Relaxed crystal structures

LaAsS (P21/m), relaxed in r2SCAN+D4:
{"group": "P2_1/m", "cell": {"a": 5.713, "b": 5.724, "c": 8.809, "beta": 90.65}, "sites": [["La", "2e", 0.9935, 0.25, 0.299], ["La", "2e", 0.4944, 0.75, 0.2882], ["As", "4f", 0.2158, 0.0332, 0.0041], ["S", "2e", 0.0028, 0.25, 0.6312], ["S", "2e", 0.502, 0.75, 0.6277]]}

AcAsS (P21/m), relaxed in r2SCAN+D4:
{"group": "P2_1/m", "cell": {"a": 5.892, "b": 5.875, "c": 9.065, "beta": 90.96}, "sites": [["Ac", "2e", 0.9914, 0.25, 0.2995], ["Ac", "2e", 0.4931, 0.75, 0.285], ["As", "4f", 0.2082, 0.0366, 0.004], ["S", "2e", 0.0032, 0.25, 0.631], ["S", "2e", 0.5039, 0.75, 0.6259]]}

AcAsS (Pnma), relaxed in r2SCAN+D4:
{"group": "Pnma", "cell": {"a": 18.23, "b": 4.053, "c": 4.201}, "sites": [["Ac", "4c", 0.1459, 0.25, 0.2222], ["As", "4c", 0.0026, 0.25, 0.6907], ["S", "4c", 0.3136, 0.25, 0.2247]]}

AcAsS (P4mm), relaxed in r2SCAN+D4:
{"group": "P4mm", "cell": {"a": 5.901, "c": 9.023}, "sites": [["Ac", "1a", 0, 0, 0.307], ["Ac", "1b", 0.5, 0.5, 0.2817], ["Ac", "2c", 0.5, 0, 0.7103], ["As", "4d", 0.2127, 0.2127, 0.0041], ["S", "1a", 0, 0, 0.6369], ["S", "1b", 0.5, 0.5, 0.6277], ["S", "2c", 0.5, 0, 0.3733]]}

YAsS (C2/m), relaxed in r2SCAN+D4:
{"group": "C2/m", "cell": {"a": 5.392, "b": 5.41, "c": 8.472, "beta": 90.49}, "sites": [["Y", "4i", 0.2446, 0, 0.2914], ["As", "4g", 0, 0.2713, 0], ["S", "4i", 0.2522, 0, 0.6261]]}

As4S4 (I-42m), relaxed in r2SCAN+D4:
{"group": "I-42m", "cell": {"a": 8.441, "c": 5.982}, "sites": [["As", "8i", 0.1092, 0.1092, 0.2438], ["S", "8f", 0.2778, 0, 0]]}
